Relaxed point defects in BeZn3S4 (I-42m)

Each is one defect in a periodic cell, named by the atoms that it adds and removes. Nearby atoms may have rearranged, and its site needn't be the most stable one. Unless it was free, the lattice is the bulk crystal's, which may come from another functional.

P in place of one S atom (Be6PS23Zn18, charge +1), loosely relaxed in r2SCAN+rVV10:
48
Lattice="2.622 -7.866 -5.2241 2.622 7.866 -5.2241 7.866 -2.622 5.2241" pbc="T T T"
Zn 7.824 -0.055 -7.817
Zn 5.189 2.583 -7.819
Zn 5.339 -2.551 -7.746
S 3.829 -3.819 -6.497
S 6.713 -1.431 -6.306
S 3.826 1.472 -6.308
Zn 5.454 -5.014 -5.463
Be 7.846 2.604 -5.26
Zn 5.224 5.226 -5.251
Zn 5.26 0.011 -5.179
Be 7.909 -2.638 -5.119
Be 2.591 2.655 -5.142
S 3.856 -1.413 -4.01
S 6.656 1.412 -3.963
S 6.648 -3.856 -3.928
S 9.152 -1.413 -3.944
S 3.816 3.898 -3.949
P 3.454 -7.034 -3.8
S 12.37 -3.346 -3.753
Zn 2.627 -0.003 -2.68
Zn 7.853 -5.272 -2.569
Zn 5.207 -2.613 -2.591
Zn 7.879 -0.019 -2.616
Zn 5.231 2.638 -2.637
Zn 10.529 -2.524 -2.493
S 1.246 -1.276 -1.359
S 9.203 -9.251 -1.347
S 3.994 -4.045 -1.257
S 9.298 -4.032 -1.264
S 6.444 -6.501 -1.245
S 6.461 -1.216 -1.237
S 4.004 1.202 -1.245
S 9.292 1.245 -1.231
S 6.474 4.055 -1.229
Zn 7.604 2.367 -0.279
Zn 7.865 -7.875 -0.011
Be 10.479 -5.241 0.011
Zn 7.868 -2.639 -0.032
Be 5.212 -0.047 0.01
S 9.27 -6.491 1.198
S 6.46 -4.041 1.169
S 3.977 -1.243 1.206
S 9.233 -1.225 1.225
S 6.422 1.199 1.241
Zn 7.856 -5.263 2.514
Zn 5.232 -2.645 2.514
Zn 7.867 -0.007 2.576
Be 7.914 -2.581 4.86

P in place of one S atom (Be6PS23Zn18, charge +3), loosely relaxed in r2SCAN+rVV10:
48
Lattice="2.622 -7.866 -5.2241 2.622 7.866 -5.2241 7.866 -2.622 5.2241" pbc="T T T"
Zn 5.389 -2.527 -8.005
Zn 8.178 -0.199 -7.496
Zn 5.079 2.798 -7.252
S 3.94 -3.632 -6.666
S 6.632 -1.386 -6.447
S 3.793 1.269 -6.373
Zn 5.182 -5.118 -5.401
Be 2.773 -2.575 -5.343
Be 7.825 -2.659 -5.222
Zn 10.435 -0.083 -5.156
Be 2.635 2.575 -5.179
Zn 5.291 5.227 -5.169
Zn 5.255 -0.044 -5.125
Be 7.905 2.555 -5.131
P 3.043 -6.031 -4.711
S 6.59 -3.883 -4.024
S 11.768 -3.917 -4.013
S 9.075 -1.464 -3.978
S 6.65 1.383 -3.955
S 3.906 3.807 -4.025
S 3.82 -1.43 -3.946
Zn 7.636 5.018 -2.849
Zn 7.877 -5.198 -2.644
Zn 10.436 -2.689 -2.588
Zn 5.283 -2.611 -2.639
Zn 2.625 0.031 -2.625
Zn 7.856 -0.041 -2.624
Zn 5.226 2.578 -2.581
Zn 10.245 2.863 -2.251
S 9.576 -9.109 -1.171
S 6.575 -6.432 -1.153
S 9.234 -4.057 -1.179
S 6.457 -1.221 -1.227
S 9.283 1.14 -1.229
S 3.972 1.228 -1.211
S 6.468 4.016 -1.227
S 4.16 -3.997 -1.139
S 1.286 -1.181 -1.12
Zn 7.892 -2.569 -0.019
Be 5.251 0.029 -0.04
Zn 7.814 2.526 -0.038
Be 10.31 5.011 0.03
S 9.732 -6.917 1.112
S 4.017 -1.161 1.244
S 9.267 -1.221 1.239
S 6.407 1.231 1.212
S 6.565 -4.042 1.254
Zn 7.985 0.199 2.449

P in place of one S atom (Be6PS23Zn18, charge +2, atomic moments summing to 0.6 μB), relaxed in r2SCAN+rVV10:
48
Lattice="2.622 -7.866 -5.2241 2.622 7.866 -5.2241 7.866 -2.622 5.2241" pbc="T T T"
Zn 5.338 -2.582 -7.732
Zn 7.865 -0.052 -7.729
Zn 5.195 2.633 -7.727
S 3.826 -3.827 -6.498
S 6.699 -1.424 -6.31
S 3.839 1.455 -6.314
Zn 5.489 -4.984 -5.491
Zn 5.204 5.229 -5.258
Be 2.636 -2.628 -5.206
Zn 5.262 0.009 -5.158
Zn 10.48 -0.034 -5.249
Be 7.853 2.604 -5.225
Be 7.919 -2.641 -5.121
Be 2.592 2.662 -5.147
S 3.857 -1.417 -4.002
S 6.662 1.406 -3.955
S 3.815 3.903 -3.958
S 6.656 -3.845 -3.932
S 9.155 -1.419 -3.945
P 3.404 -7.088 -3.826
S 12.366 -3.354 -3.779
Zn 2.63 0.009 -2.691
Zn 7.875 -5.252 -2.58
Zn 5.219 -2.606 -2.593
Zn 7.878 -0.026 -2.606
Zn 5.233 2.64 -2.645
Zn 10.493 -2.525 -2.464
S 9.193 -9.24 -1.382
S 1.249 -1.282 -1.382
S 4.003 1.209 -1.256
S 6.462 -6.471 -1.234
S 4.022 -4.033 -1.233
S 9.299 -4.041 -1.237
S 6.454 -1.217 -1.227
S 9.297 1.24 -1.237
S 6.47 4.056 -1.236
Zn 7.598 2.359 -0.298
Zn 7.863 -2.633 -0.025
Be 5.207 -0.023 0.001
S 9.302 -6.551 1.19
S 6.464 -4.036 1.19
S 3.925 -1.205 1.193
S 9.242 -1.222 1.211
S 6.418 1.208 1.233
Zn 7.864 -5.291 2.51
Zn 5.196 -2.634 2.506
Zn 7.873 0.006 2.549
Be 7.873 -2.608 4.801

P in place of one S atom (Be12PS47Zn36, charge -1), relaxed in r2SCAN+rVV10:
96
Lattice="-7.866 -7.866 -5.2241 7.866 -7.866 -5.2241 5.244 -5.244 10.4482" pbc="T T T"
P 1.194 -14.533 -9.233
Zn 0.035 -13.164 -7.88
S -3.843 -11.875 -6.45
S 1.388 -11.882 -6.444
Zn 0.009 -15.725 -5.251
Be 2.616 -13.112 -5.232
Zn -5.239 -10.453 -5.216
Zn 0.003 -10.494 -5.218
Zn 5.232 -10.503 -5.21
Be -2.625 -7.87 -5.225
Be 2.626 -7.865 -5.22
S 3.848 -17.14 -3.977
S 1.405 -14.338 -3.987
S -1.398 -11.893 -3.974
S 3.828 -11.894 -3.98
S -3.82 -9.093 -3.976
S 1.401 -9.079 -3.978
S 6.621 -9.113 -3.996
S -1.404 -6.642 -3.984
S 3.853 -6.643 -3.99
Zn -5.3 -7.825 -2.653
Zn 2.632 -15.73 -2.609
Zn 0.01 -13.116 -2.613
Zn 5.251 -13.103 -2.616
Zn -2.613 -10.477 -2.604
Zn 2.631 -10.475 -2.604
Zn 7.875 -10.46 -2.604
Zn -0.002 -7.856 -2.606
Zn 5.274 -7.853 -2.608
Zn -2.655 -5.248 -2.612
Zn 2.642 -5.237 -2.611
S 1.226 -16.953 -1.231
S -1.218 -14.505 -1.227
S 4.023 -14.495 -1.236
S -4.015 -11.709 -1.222
S 1.224 -11.705 -1.229
S 6.468 -11.709 -1.231
S -1.213 -9.259 -1.219
S 4.027 -9.253 -1.226
S 9.283 -9.283 -1.211
S -4.018 -6.477 -1.215
S 1.227 -6.455 -1.232
S 6.448 -6.452 -1.207
S -1.23 -4.028 -1.238
Zn 2.65 -18.354 0.001
Be 0.005 -15.732 0.002
Be 5.236 -15.736 -0.003
Zn -2.616 -13.104 0.017
Zn 2.618 -13.112 0.007
Zn 7.857 -13.115 0.004
Be 0.006 -10.484 0.011
Be 5.25 -10.484 -0.001
Be 10.485 -10.494 0.015
Zn -2.629 -7.861 0.01
Zn 2.624 -7.857 0.004
Be 0.001 -5.23 0.001
Be 5.239 -5.24 0.01
S 4.011 -16.937 1.237
S 1.211 -14.502 1.238
S 6.465 -14.515 1.236
S -1.214 -11.703 1.244
S 4.035 -11.712 1.227
S 9.256 -11.719 1.236
S 1.232 -9.26 1.239
S 6.469 -9.258 1.232
S -1.209 -6.457 1.234
S 4.016 -6.46 1.248
S 1.222 -4.005 1.234
Zn 7.864 -15.763 2.61
Zn 2.626 -15.726 2.608
Zn 0.001 -13.102 2.643
Zn 5.25 -13.116 2.614
Zn 10.471 -13.125 2.605
Zn -2.61 -10.481 2.645
Zn 2.626 -10.503 2.612
Zn 7.87 -10.481 2.612
Zn 0.003 -7.857 2.62
Zn 5.252 -7.86 2.614
Zn 2.617 -5.225 2.616
S 3.852 -14.334 3.996
S 9.078 -14.344 3.996
S 1.422 -11.886 3.984
S 6.646 -11.885 3.991
S 11.863 -11.899 3.963
S -1.394 -9.062 3.985
S 3.849 -9.087 3.986
S 1.409 -6.634 3.993
Zn 5.236 -10.494 5.229
Be 2.626 -7.866 5.226
Zn -0.053 -10.539 5.286
S 1.41 -9.079 6.443
S 6.65 -9.101 6.448
S 3.849 -6.647 6.452
Zn 5.244 -7.886 7.829
S 6.455 -6.492 9.193
Be 5.238 -5.246 10.442

P in place of one S atom (Be12PS47Zn36, atomic moments summing to 0.6 μB), relaxed in r2SCAN+rVV10:
96
Lattice="-7.866 -7.866 -5.2241 7.866 -7.866 -5.2241 5.244 -5.244 10.4482" pbc="T T T"
P 1.218 -14.506 -9.312
Zn 0.062 -13.172 -7.751
S -3.842 -11.886 -6.458
S 1.412 -11.871 -6.426
Be 2.623 -13.1 -5.196
Zn -0.005 -10.475 -5.212
Zn 5.226 -10.505 -5.224
S 3.845 -17.132 -3.994
S 1.395 -14.334 -3.985
S -1.418 -11.869 -3.986
S 3.841 -11.892 -3.968
S 1.408 -9.086 -3.985
S 6.627 -9.111 -4.013
S -3.902 -9.03 -3.992
S -1.406 -6.642 -4
S 3.846 -6.649 -3.993
Zn 2.627 -15.735 -2.61
Zn -0.001 -13.096 -2.613
Zn 5.247 -13.124 -2.608
Zn -2.654 -10.456 -2.62
Zn 2.633 -10.476 -2.601
Zn 7.857 -10.482 -2.628
Zn 0.002 -7.856 -2.621
Zn 5.254 -7.879 -2.628
Zn -2.63 -5.232 -2.635
Zn 2.626 -5.242 -2.621
Zn -5.281 -7.81 -2.529
S -1.21 -14.504 -1.234
S 4.027 -14.524 -1.225
S -4.027 -11.699 -1.238
S 1.225 -11.705 -1.232
S 6.466 -11.714 -1.239
S -1.226 -9.256 -1.245
S 4.032 -9.257 -1.228
S 9.246 -9.271 -1.22
S 1.222 -6.46 -1.241
S 6.45 -6.482 -1.208
S -4.011 -6.438 -1.208
S -1.228 -4.021 -1.248
Be 5.262 -15.755 -0.006
Be 0.011 -15.74 -0.009
Zn -2.613 -13.097 -0.008
Zn 2.624 -13.111 -0.003
Zn 7.858 -13.112 -0.002
Be -0.001 -10.481 -0.007
Be 5.25 -10.492 -0.004
Be 10.485 -10.489 0.004
Zn -2.614 -7.866 0.009
Zn 2.626 -7.854 -0.006
Zn 7.851 -7.879 0.025
Be -0.001 -5.233 -0.014
Be 5.235 -5.239 0.008
Zn 2.61 -2.613 -0.015
S 4.08 -17.02 1.245
S 1.241 -14.53 1.229
S 6.467 -14.522 1.231
S -1.208 -11.713 1.227
S 4.033 -11.718 1.22
S 9.261 -11.715 1.226
S 1.225 -9.254 1.218
S 6.457 -9.276 1.25
S -1.215 -6.454 1.224
S 4.023 -6.462 1.24
S 1.221 -4.016 1.225
Zn 2.645 -15.765 2.6
Zn 7.873 -15.753 2.594
Zn 0.019 -13.114 2.61
Zn 5.242 -13.123 2.604
Zn 10.472 -13.128 2.592
Zn -2.609 -10.493 2.611
Zn 2.638 -10.478 2.582
Zn 7.866 -10.504 2.614
Zn 5.252 -7.856 2.617
Zn 0.013 -7.847 2.6
Zn 2.62 -5.235 2.607
S 3.835 -14.342 3.989
S 9.08 -14.344 3.984
S 1.428 -11.873 3.954
S 6.64 -11.9 3.986
S 11.873 -11.899 3.957
S -1.386 -9.07 3.958
S 3.845 -9.085 3.981
S 9.098 -9.104 3.991
S 1.402 -6.631 3.985
Be 2.61 -13.094 5.207
Be 7.868 -13.114 5.219
Zn 0.003 -10.49 5.213
Zn 5.239 -10.49 5.212
Zn 10.501 -10.508 5.221
Be 2.63 -7.855 5.21
S 1.416 -9.074 6.43
S 6.649 -9.099 6.437
S 3.851 -6.637 6.438
Zn 5.239 -7.884 7.808
S 6.464 -6.491 9.172
Be 5.222 -5.281 10.401
